Relaxed structures from a DFT study of Br on Ge's site in GeSi3 (P-4m2)

They can include metastable forms and reference structures, such as a clean host or a free molecule. Learned potentials proposed many of the starting structures, and made any amorphous part.

A periodic cell (BrGe11Si36, charge +1), relaxed in DD-RSH-CAM:
48
Lattice="-3.8855 -7.7711 -5.4926 3.8855 -7.7711 5.4926 -7.7711 3.8855 5.4926" pbc="T T T"
Si -1.917 -9.726 -2.71
Si -5.885 -5.836 -2.704
Si -1.953 -11.675 -1.388
Si -5.831 -7.782 -1.395
Si -1.913 -7.775 -1.402
Si -5.84 -3.89 -1.387
Si -1.968 -3.894 -1.38
Ge -3.864 -7.77 -0.022
Ge -7.773 -3.892 0.041
Ge -3.897 -3.908 0.023
Si -3.863 -9.705 1.378
Si -0.002 -9.746 1.391
Si -7.781 -5.859 1.402
Si -3.888 -5.85 1.402
Si -0.006 -5.831 1.387
Si -3.91 -1.971 1.401
Si -7.776 -1.924 1.394
Si -0.022 -13.343 1.619
Si -0.032 -2.217 1.612
Si -5.82 -9.672 2.681
Si -1.936 -9.74 2.743
Si -5.833 -5.836 2.738
Si -1.939 -5.827 2.738
Si -5.844 -1.96 2.748
Si -2.011 -1.955 2.786
Si -9.673 -1.944 2.783
Si -5.569 -11.667 3.84
Si 1.769 -7.793 3.901
Si -5.818 -7.778 4.068
Si -1.915 -7.785 4.053
Si -5.817 -3.902 4.077
Si -1.95 -3.904 4.095
Si -5.828 -0.02 4.078
Ge -7.765 -7.792 5.458
Ge -3.866 -7.789 5.453
Ge 0.017 -7.796 5.511
Ge -7.737 -3.902 5.506
Ge -3.888 -3.909 5.496
Ge -0.011 -3.886 5.497
Ge -7.777 -0.005 5.461
Ge -3.893 -0.013 5.488
Si -3.89 -5.866 6.858
Si 0.002 -5.835 6.872
Si -3.889 -1.957 6.866
Si -5.816 -5.902 8.195
Si -1.948 -5.893 8.185
Si -5.821 -1.91 8.199
Br -3.863 -3.908 10.825

A periodic cell (BrGe11Si36, net moment 1 μB), relaxed in DD-RSH-CAM:
48
Lattice="-3.8855 -7.7711 -5.4926 3.8855 -7.7711 5.4926 -7.7711 3.8855 5.4926" pbc="T T T"
Si -1.923 -9.74 -2.705
Si -5.89 -5.832 -2.723
Si -1.995 -11.695 -1.416
Si -5.839 -7.767 -1.399
Si -1.936 -7.766 -1.425
Si -5.82 -3.886 -1.413
Si -1.977 -3.854 -1.4
Ge -0.046 -11.696 -0.057
Ge -3.871 -7.765 -0.013
Ge -7.744 -3.876 0
Ge -3.894 -3.894 0.016
Ge -0.03 -3.851 -0.044
Br -11.314 -3.863 0.277
Si -0.028 -9.757 1.348
Si -3.891 -9.698 1.397
Si -7.802 -5.838 1.379
Si -3.901 -5.835 1.4
Si -0.028 -5.798 1.353
Si -7.798 -1.915 1.376
Si -3.918 -1.95 1.388
Si -0.014 -13.373 1.591
Si -0.031 -2.181 1.607
Si -5.856 -9.668 2.684
Si -1.942 -9.722 2.734
Si -5.857 -5.82 2.724
Si -1.948 -5.817 2.729
Si 1.9 -5.809 2.686
Si -5.859 -1.944 2.731
Si -9.679 -1.912 2.79
Si -2.017 -1.938 2.777
Si -5.564 -11.646 3.834
Si 1.72 -7.789 3.862
Si -5.862 -7.763 4.057
Si -1.937 -7.771 4.052
Si -5.843 -3.886 4.06
Si -1.972 -3.887 4.08
Si -5.853 0 4.059
Ge -3.902 -7.771 5.439
Ge 0.001 -7.779 5.487
Ge -7.768 -3.89 5.491
Ge -3.911 -3.897 5.485
Ge -0.037 -3.873 5.5
Ge -3.913 -0.007 5.476
Si -3.926 -5.851 6.854
Si -0.026 -5.828 6.873
Si -3.923 -1.949 6.864
Si -5.866 -5.872 8.17
Si -1.978 -5.861 8.184

A periodic cell (BrGe11Si36, charge -1), relaxed in DD-RSH-CAM:
48
Lattice="-3.8855 -7.7711 -5.4926 3.8855 -7.7711 5.4926 -7.7711 3.8855 5.4926" pbc="T T T"
Br -3.754 -7.755 -5.243
Si -1.921 -9.739 -2.71
Si -5.855 -5.817 -2.702
Si -1.909 -5.809 -2.699
Si -1.988 -11.677 -1.418
Si -5.803 -7.764 -1.393
Si -1.908 -7.769 -1.417
Si -5.827 -3.879 -1.391
Si -1.971 -3.869 -1.398
Ge -0.046 -11.685 -0.055
Ge -3.899 -11.65 0.031
Ge -3.838 -7.762 0.007
Ge -7.768 -3.876 0.008
Ge -3.886 -3.887 0.029
Si 0.018 -9.753 1.387
Si -3.855 -9.7 1.42
Si -7.785 -5.839 1.391
Si -3.859 -5.829 1.42
Si 0.013 -5.809 1.383
Si -7.796 -1.915 1.387
Si -3.898 -1.949 1.419
Si -0.006 -13.397 1.551
Si -0.028 -2.17 1.57
Si -5.83 -9.66 2.684
Si -5.832 -5.825 2.73
Si -5.851 -1.945 2.735
Si -1.901 -9.718 2.76
Si -1.903 -5.833 2.763
Si -1.991 -1.949 2.8
Si 1.049 -7.775 3.396
Si -5.584 -11.642 3.831
Si -5.856 -7.765 4.069
Si -1.887 -7.778 4.09
Si -5.846 -3.885 4.057
Si -1.954 -3.894 4.106
Si -5.836 0.005 4.054
Ge -3.89 -7.777 5.436
Ge -7.792 0.019 5.444
Ge 0.034 -7.779 5.543
Ge -7.746 -3.894 5.518
Ge -3.91 -3.902 5.49
Ge -3.888 -0.001 5.469
Si -3.908 -5.862 6.855
Si 0.002 -5.826 6.91
Si -3.897 -1.94 6.859
Si -5.821 -5.893 8.19
Si -1.959 -5.854 8.182
Si -5.824 -1.878 8.178

A periodic cell (BrGe11Si36, charge -1, net moment 2 μB), relaxed in DD-RSH-CAM:
48
Lattice="-3.8855 -7.7711 -5.4926 3.8855 -7.7711 5.4926 -7.7711 3.8855 5.4926" pbc="T T T"
Br -3.938 -7.77 -4.677
Si -5.886 -5.772 -2.681
Si -1.949 -11.721 -1.404
Si -5.802 -7.767 -1.431
Si -1.918 -7.757 -1.448
Si -5.904 -3.851 -1.356
Si -1.96 -3.83 -1.38
Ge -3.887 -11.658 0.009
Ge -3.846 -7.764 -0.032
Ge -7.913 -3.86 -0.045
Ge -3.91 -3.884 0.01
Si -0.002 -9.764 1.327
Si -7.796 -5.823 1.348
Si 0.002 -5.788 1.335
Si -3.86 -9.69 1.374
Si -3.876 -5.834 1.391
Si -7.788 -1.917 1.355
Si -3.878 -1.934 1.375
Si 0.011 -13.244 1.684
Si 0.001 -2.257 1.663
Si -5.805 -9.717 2.67
Si -1.919 -9.732 2.724
Si -5.846 -5.821 2.701
Si -1.916 -5.823 2.722
Si -5.837 -1.936 2.706
Si -9.65 -5.882 2.813
Si -2.004 -1.996 2.813
Si -9.633 -1.867 2.812
Si -5.915 -11.646 3.94
Si 1.926 -7.805 3.878
Si -5.807 -7.787 4.006
Si -1.877 -7.782 4.035
Si -5.827 -3.884 4.05
Si -5.809 0.026 4.014
Si -1.973 -3.926 4.119
Ge -7.749 -7.811 5.412
Ge -3.857 -7.774 5.412
Ge 0.105 -7.781 5.424
Ge -7.755 0.04 5.426
Ge -7.76 -3.882 5.487
Ge -3.915 -3.911 5.513
Ge -3.879 -0.006 5.452
Si -3.885 -5.879 6.859
Si 0.024 -5.857 6.851
Si -3.884 -1.935 6.863
Si -5.839 -5.88 8.155
Si -1.917 -5.814 8.168
Si -5.84 -1.942 8.175

A periodic cell (BrGe11Si36, atomic moments summing to 0.4 μB), relaxed in r2SCAN:
48
Lattice="-3.8855 -7.7711 -5.4926 3.8855 -7.7711 5.4926 -7.7711 3.8855 5.4926" pbc="T T T"
Si -1.911 -9.695 -2.673
Si -5.847 -5.794 -2.688
Si -1.908 -5.765 -2.674
Si -1.94 -11.648 -1.375
Si -5.827 -7.741 -1.376
Si -1.915 -7.726 -1.388
Si -5.851 -3.854 -1.365
Si -1.949 -3.847 -1.327
Ge -0.009 -11.691 0.013
Ge -3.893 -11.639 0.013
Ge 0.019 -7.773 0.033
Ge -7.775 -7.732 0.021
Ge -3.858 -7.743 0
Ge -3.901 -3.869 0.049
Ge 0.001 -3.876 0.046
Ge -7.789 -3.845 0.048
Si -3.869 -9.685 1.389
Si -0.02 -9.741 1.382
Si -7.778 -5.803 1.429
Si -3.887 -5.814 1.421
Si -0.008 -5.83 1.403
Si -7.782 -1.892 1.425
Si -3.907 -1.93 1.432
Si 0.01 -13.4 1.611
Si -0.032 -2.196 1.685
Si -5.814 -9.623 2.699
Si -1.945 -9.703 2.761
Si -5.827 -5.802 2.773
Si -1.942 -5.803 2.762
Si -5.848 -1.905 2.778
Si -2.008 -1.933 2.832
Si -5.57 -11.61 3.833
Si 1.752 -7.769 3.89
Si -1.924 -7.759 4.077
Si -5.832 -7.748 4.112
Si -5.824 -3.858 4.104
Si -1.969 -3.879 4.125
Si -5.835 0.043 4.111
Ge 0.023 -7.769 5.515
Ge -3.866 -7.749 5.49
Ge -3.896 -3.884 5.538
Si -3.888 -5.834 6.906
Si 0.035 -5.815 6.883
Si -3.89 -1.912 6.885
Si -5.847 -5.881 8.203
Si -1.907 -5.844 8.192
Si -5.826 -1.884 8.218
Br -3.894 -4.235 10.68
